Relaxed structures from a DFT study of the aqueous oxidation of the Si-Ge bond of SiH(GeH3)2-GeH3 (a cluster model of SiGe) by peracetic acid; 3 further explicit waters

They can include metastable forms and fragments. Learned potentials proposed many of the starting structures.

The reactants' complex (2 C, 3 Ge, 20 H, 6 O and 1 Si atoms, singlet), relaxed in B3LYP-D4 in a continuum of water:
32
pbc="F F F"
Ge 1.014 -1.735 -2.672
Si 0.056 -1.399 -0.509
Ge 1.68 -1.87 1.179
Ge -1.858 -2.799 -0.213
O -0.744 3.124 0.29
O -1.877 2.265 0.437
C -1.771 1.423 1.486
C -3.021 0.613 1.641
O -0.793 1.362 2.205
O 1.929 1.812 1.654
O 0.288 2.342 -1.975
O 2.647 1.509 -0.965
H 0.05 -1.287 -3.791
H 2.329 -0.942 -2.825
H 1.335 -3.229 -2.888
H -0.362 0.019 -0.4
H 1.928 -3.392 1.257
H 3.029 -1.188 0.872
H 1.2 -1.394 2.566
H -3.042 -2.316 -1.077
H -2.316 -2.817 1.261
H -1.524 -4.249 -0.625
H -0.371 2.823 -0.607
H -3.676 0.695 0.766
H -2.738 -0.434 1.812
H -3.554 0.978 2.534
H 0.959 1.727 1.777
H 2.311 1.133 2.232
H 1.186 2.018 -1.692
H 0.457 3.087 -2.571
H 2.833 0.577 -1.155
H 2.417 1.543 -0.003

The products' complex (2 C, 3 Ge, 20 H, 6 O and 1 Si atoms, singlet), relaxed in B3LYP-D4 in a continuum of water:
32
pbc="F F F"
Ge 2.121 1.372 1.246
Si 0.73 -0.356 2.153
Ge 1.503 -2.53 1.515
Ge -2.374 -0.127 2.709
O -0.854 -0.143 1.664
O 0.707 -0.496 -2.106
C 1.1 0.604 -2.494
C 2.279 0.776 -3.409
O 0.539 1.74 -2.135
O -1.386 1.69 -0.421
O -3.35 0.108 -1.555
O -1.407 -1.634 -0.717
H 2.736 0.965 -0.106
H 3.283 1.651 2.224
H 1.33 2.682 1.052
H 0.768 -0.259 3.641
H 1.752 -2.624 -0.003
H 2.834 -2.84 2.235
H 0.48 -3.62 1.904
H -2.251 -1.335 3.647
H -2.356 1.213 3.455
H -3.508 -0.249 1.689
H -1.296 -1.229 0.167
H 3.095 1.254 -2.843
H 2.617 -0.194 -3.792
H 2.017 1.448 -4.241
H -1.144 1.105 0.329
H -0.226 1.629 -1.463
H -4.139 0.019 -0.999
H -2.163 1.241 -0.831
H -2.756 -0.636 -1.28
H -0.679 -1.223 -1.235

An intermediate (2 C, 3 Ge, 20 H, 6 O and 1 Si atoms, singlet), relaxed in B3LYP-D4 in a continuum of water:
32
pbc="F F F"
Ge 3.368 -0.606 2.351
Si 1.402 -0.485 0.805
Ge -0.028 0.574 2.428
Ge 1.228 -2.855 0.537
O -0.201 -0.169 -0.398
O 0.11 -0.48 -1.772
C 0.119 0.584 -2.578
C 0.49 0.205 -3.981
O -0.146 1.721 -2.216
O -1.597 2.849 -0.201
O -3.592 1.37 0.238
O -2.698 -0.903 -0.138
H 4.694 -1.095 1.679
H 3.228 -1.543 3.593
H 3.782 0.76 2.991
H 2.166 0.278 -0.222
H -1.542 0.302 2.282
H 0.377 0.125 3.852
H 0.152 2.113 2.385
H 0.913 -3.515 1.901
H 0.13 -3.313 -0.453
H 2.562 -3.478 0.056
H -1.714 -0.703 -0.239
H 1.389 0.772 -4.265
H 0.68 -0.87 -4.082
H -0.329 0.508 -4.651
H -1.058 2.944 0.601
H -1.021 2.372 -0.849
H -3.856 1.45 1.172
H -2.768 2 0.087
H -3.249 0.358 0.074
H -2.988 -1.268 -0.989

A reactant or product on its own (3 Ge, 10 H, 1 O and 1 Si atoms, singlet), relaxed in B3LYP-D4 in a continuum of water:
15
pbc="F F F"
Ge 1.25 -2.192 -0.436
O 1.4 -0.398 -0.717
Si 0.441 0.895 -0.357
Ge 0.186 1.156 2.013
Ge -1.724 0.684 -1.368
H 2.562 -2.764 -0.981
H 1.089 -2.394 1.079
H 0.016 -2.663 -1.222
H 1.116 2.102 -0.907
H -0.617 -0.015 2.619
H -0.577 2.461 2.335
H 1.55 1.213 2.736
H -2.557 1.965 -1.138
H -2.508 -0.499 -0.761
H -1.628 0.449 -2.893
